Relaxed structures: In0.3125Al0.6875P/GaAs0.8125P0.1875 on In0.3125Al0.6875P(001)

Each layer is strained to the substrate's lattice, and an alloy is one quasirandom cell.

A superlattice of the two layers (Al15As20Ga24In9P28), relaxed in r2SCAN:
96
Lattice="7.9125 0 0 0 7.9125 0 0 0 33.6227" pbc="T T T"
Al 3.927 4.017 0.739
In 0.035 7.894 0.748
In 3.925 7.857 0.722
In 0.03 3.975 0.754
P 5.832 4.064 2.127
P 2.081 3.965 2.246
P 5.93 7.816 2.215
P 1.987 0.001 2.336
Al 2 1.998 3.612
In 5.911 2.002 3.587
Al 1.992 5.923 3.612
Al 5.921 5.92 3.569
P 3.979 5.934 4.93
P 7.891 5.921 4.909
P 0.089 1.989 5.013
P 3.862 1.982 5.051
Al 3.962 3.99 6.294
Al 7.905 3.984 6.288
Al 3.962 7.881 6.295
Al 7.905 7.883 6.288
P 5.933 3.956 7.634
P 1.977 4.068 7.562
P 1.986 7.806 7.584
P 5.922 0.002 7.654
In 1.998 1.993 8.99
Al 5.916 1.993 8.996
Al 1.992 5.922 8.986
Al 5.918 5.921 8.984
P 0.008 5.934 10.249
P 3.945 5.838 10.338
P 7.812 1.976 10.368
P 4.057 2.077 10.456
In 0.003 3.995 11.848
Al 3.957 3.994 11.836
In 0.005 7.873 11.848
In 3.954 7.879 11.84
P 2.081 3.96 13.309
P 5.832 4.081 13.258
P 1.982 0.004 13.411
P 5.935 7.799 13.362
Al 1.996 2.003 14.686
In 5.923 2.009 14.693
Al 1.999 5.916 14.68
Al 5.915 5.913 14.723
P 0.013 5.91 16.005
P 3.945 5.93 16.05
P 0.104 2.001 16.101
P 3.856 1.984 16.124
Ga 0.025 3.985 17.402
Ga 3.933 3.973 17.405
Ga 0.024 7.885 17.361
Ga 3.933 7.898 17.394
As 1.98 3.985 18.844
As 5.934 3.967 18.794
As 1.973 7.885 18.826
As 5.941 7.901 18.777
Ga 1.972 1.975 20.205
Ga 5.944 1.975 20.188
Ga 5.9 5.937 20.231
Ga 2.016 5.939 20.279
As 3.962 1.975 21.598
As 7.91 1.977 21.629
P 3.969 5.936 21.612
As 7.903 5.935 21.64
Ga 3.962 3.997 22.975
Ga 3.962 7.87 22.975
Ga 7.909 0 23.051
Ga 7.909 3.955 23.052
As 2.003 3.961 24.43
As 5.911 3.96 24.436
As 2.005 7.904 24.424
As 5.91 7.905 24.431
Ga 2.031 1.972 25.842
Ga 5.882 1.972 25.843
Ga 2.024 5.936 25.853
Ga 5.889 5.936 25.854
P 3.958 1.971 27.205
As 7.91 1.964 27.221
P 3.957 5.936 27.21
As 7.912 5.944 27.225
Ga 3.959 0 28.534
Ga 3.96 3.95 28.517
Ga 7.909 3.957 28.617
Ga 7.908 7.906 28.665
As 2.01 3.951 29.967
As 5.901 3.958 29.987
As 2.028 7.908 30.011
As 5.882 7.902 30.03
Ga 2.016 1.993 31.403
Ga 5.892 1.993 31.417
Ga 2.056 5.909 31.404
Ga 5.851 5.91 31.447
As 0.019 5.931 32.715
As 0.005 1.98 32.751
P 3.929 5.832 32.841
As 3.946 2.078 32.881
